Relaxed point defects in CaN5Hf3Sm (R3m)

Each is one defect in a periodic cell, named by the atoms that it adds and removes. Nearby atoms may have rearranged, and its site needn't be the most stable one. Unless it was free, the lattice is the bulk crystal's, which may come from another functional.

O in place of one N atom (Ca9Hf27N44OSm9), relaxed in r2SCAN:
90
Lattice="-3.2772 3.7842 13.8449 -8.1931 -4.7303 13.8449 -1.6386 -0.9461 27.6898" pbc="T T T"
Ca -0.005 -0.003 0.014
Hf -1.641 -0.948 2.789
Sm -3.276 -1.891 5.636
Sm -1.638 0.944 5.645
N -1.641 -0.947 7.299
Hf -4.917 -2.839 8.43
Hf -3.28 -0.004 8.43
N -3.278 -1.892 9.781
N -1.639 0.949 9.78
Hf -6.55 -3.782 11.104
Hf -4.913 -0.943 11.102
Hf -1.635 -0.944 11.102
Hf -3.274 1.893 11.104
N -3.28 -0.001 12.24
N -4.923 -2.842 12.252
Ca -6.554 -1.884 13.857
Ca -3.274 -1.89 13.86
Ca -4.917 0.947 13.864
Ca -1.638 0.943 13.861
O -6.553 -3.783 15.394
N -4.916 -0.959 15.437
N -1.637 -0.945 15.439
N -3.265 1.901 15.437
Hf -6.556 0 16.634
Hf -3.283 0.001 16.622
Hf -4.865 -2.809 16.671
N -8.181 -4.724 17.821
N -6.555 -1.906 17.819
N -3.289 -1.899 17.826
N -4.915 0.946 17.834
Sm -6.552 -3.783 19.484
Sm -8.189 -0.943 19.491
Sm -4.917 -0.943 19.489
Sm -1.637 -0.945 19.474
Sm -3.279 1.893 19.489
N -8.195 -2.838 21.141
N -4.915 -2.837 21.142
N -6.554 0.002 21.144
N -3.277 -0.001 21.146
Hf -8.194 -4.731 22.278
Hf -9.834 -1.894 22.274
Hf -6.558 -1.896 22.279
Hf -3.281 -1.894 22.275
Hf -4.921 0.945 22.275
N -6.553 -3.783 23.626
N -8.194 -0.946 23.625
N -4.913 -0.946 23.626
N -1.639 -0.946 23.625
N -3.275 1.89 23.625
Hf -8.188 -2.838 24.947
Hf -4.914 -2.837 24.948
Hf -6.551 0.001 24.947
Hf -3.275 0.002 24.949
N -8.196 -4.732 26.085
N -9.835 -1.888 26.096
N -6.56 -1.891 26.093
N -3.276 -1.891 26.092
N -4.918 0.944 26.085
Ca -6.553 -3.784 27.709
Ca -8.186 -0.95 27.702
Ca -4.916 -0.947 27.709
Ca -3.28 1.894 27.706
N -8.203 -2.829 29.282
N -4.915 -2.837 29.282
N -6.565 0.006 29.282
N -3.263 0.006 29.282
Hf -8.191 -4.729 30.466
Hf -9.833 -1.954 30.516
Hf -6.555 -1.894 30.479
Hf -4.918 0.94 30.466
N -9.832 -3.771 31.672
N -6.555 -3.784 31.679
N -8.205 -0.939 31.664
N -4.916 -0.945 31.679
Sm -8.188 -2.837 33.336
Sm -6.552 -0.002 33.334
N -8.195 -4.731 34.989
N -9.832 -1.894 34.986
N -6.552 -1.893 34.989
N -4.916 0.947 34.991
Hf -9.834 -3.785 36.119
Hf -8.198 -0.947 36.124
N -8.194 -2.839 37.469
N -6.553 0.003 37.47
Hf -9.829 -1.887 38.792
N -9.83 -3.789 39.941
N -8.195 -0.951 39.938
N -9.829 -1.905 43.127
Hf -9.886 -3.754 44.361
N -11.459 -2.845 45.517
